Relaxed structures: Lu2SnCl2

Sheets with different numbers of (0001) layers were taken from layered Lu2SnCl2, stacked as in the bulk. Indices refer to the conventional cell of the ordered crystal (P-3m1). Each sheet stands free in vacuum, and its atoms and in-plane lattice relaxed.

Lu2SnCl2 (P-3m1), relaxed in rev-vdW-DF2 (VASP):
{"group": "P-3m1", "cell": {"a": 4.065, "c": 9.274}, "sites": [["Cl", "2d", "1/3", "2/3", 0.6507], ["Lu", "2d", "1/3", "2/3", 0.1903], ["Sn", "1a", 0, 0, 0]]}

Lu2SnCl2 (P-3m1), relaxed in LDA (GPAW):
{"group": "P-3m1", "cell": {"a": 3.947, "c": 9.113}, "sites": [["Cl", "2d", "1/3", "2/3", 0.6475], ["Lu", "2d", "1/3", "2/3", 0.1944], ["Sn", "1a", 0, 0, 0]]}

Lu2SnCl2 (P-3m1), relaxed in optB88-vdW (SIESTA):
{"group": "P-3m1", "cell": {"a": 4.1, "c": 9.234}, "sites": [["Cl", "2d", "1/3", "2/3", 0.6485], ["Lu", "2d", "1/3", "2/3", 0.1908], ["Sn", "1a", 0, 0, 0]]}

A sheet of Lu2SnCl2 (P-3m1), 1 layer, relaxed in r2SCAN+D3(BJ) (VASP):
5
Lattice="4.0769 0 0 -2.0385 3.5307 0 0 0 19.4798" pbc="T T F"
Cl 0 2.354 6.498
Lu 2.038 1.177 7.991
Sn 0 0 9.74
Lu 0 2.354 11.488
Cl 2.038 1.177 12.982

A sheet of Lu2SnCl2 (P-3m1), 1 layer, relaxed in rev-vdW-DF2 (VASP):
5
Lattice="4.0374 0 0 -2.0187 3.4964 0 0 0 19.4798" pbc="T T F"
Cl 0 2.331 6.461
Lu 2.019 1.165 7.959
Sn 0 0 9.74
Lu 0 2.331 11.521
Cl 2.019 1.165 13.019

A sheet of Lu2SnCl2 (P-3m1), 1 layer, relaxed in LDA (GPAW):
5
Lattice="3.9168 0 0 -1.9584 3.392 0 0 0 19.4798" pbc="T T F"
Cl 0 2.261 6.486
Lu 1.958 1.131 7.95
Sn 0 0 9.74
Lu 0 2.261 11.53
Cl 1.958 1.131 12.994

A sheet of Lu2SnCl2 (P-3m1), 1 layer, relaxed in optB88-vdW (SIESTA):
5
Lattice="4.0693 0 0 -2.0347 3.5241 0 0 0 19.4798" pbc="T T F"
Cl 0 2.349 6.454
Lu 2.035 1.175 7.963
Sn 0 0 9.74
Lu 0 2.349 11.517
Cl 2.035 1.175 13.026

A sheet of Lu2SnCl2 (P-3m1), 2 layers, relaxed in r2SCAN+D3(BJ) (VASP):
10
Lattice="4.0862 0 0 -2.0431 3.5387 0 0 0 28.7551" pbc="T T F"
Cl 0 2.359 6.527
Lu 2.043 1.18 8.019
Sn 0 0 9.76
Lu 0 2.359 11.502
Cl 2.043 1.18 12.975
Cl 0 2.359 15.781
Lu 2.043 1.18 17.254
Sn 0 0 18.995
Lu 0 2.359 20.736
Cl 2.043 1.18 22.228

A sheet of Lu2SnCl2 (P-3m1), 2 layers, relaxed in rev-vdW-DF2 (VASP):
10
Lattice="4.0473 0 0 -2.0236 3.5051 0 0 0 28.7551" pbc="T T F"
Cl 0 2.337 6.439
Lu 2.024 1.168 7.933
Sn 0 0 9.708
Lu 0 2.337 11.484
Cl 2.024 1.168 12.966
Cl 0 2.337 15.79
Lu 2.024 1.168 17.271
Sn 0 0 19.047
Lu 0 2.337 20.822
Cl 2.024 1.168 22.316

A sheet of Lu2SnCl2 (P-3m1), 2 layers, relaxed in LDA (GPAW):
10
Lattice="3.9221 0 0 -1.9611 3.3966 0 0 0 28.7551" pbc="T T F"
Cl 0 2.264 6.491
Lu 1.961 1.132 7.952
Sn 0 0 9.741
Lu 0 2.264 11.53
Cl 1.961 1.132 12.987
Cl 0 2.264 15.768
Lu 1.961 1.132 17.226
Sn 0 0 19.015
Lu 0 2.264 20.803
Cl 1.961 1.132 22.264

A sheet of Lu2SnCl2 (P-3m1), 2 layers, relaxed in optB88-vdW (SIESTA):
10
Lattice="4.0839 0 0 -2.0419 3.5367 0 0 0 28.7551" pbc="T T F"
Cl 0 2.358 6.47
Lu 2.042 1.179 7.974
Sn 0 0 9.744
Lu 0 2.358 11.516
Cl 2.042 1.179 13.004
Cl 0 2.358 15.751
Lu 2.042 1.179 17.239
Sn 0 0 19.011
Lu 0 2.358 20.781
Cl 2.042 1.179 22.285
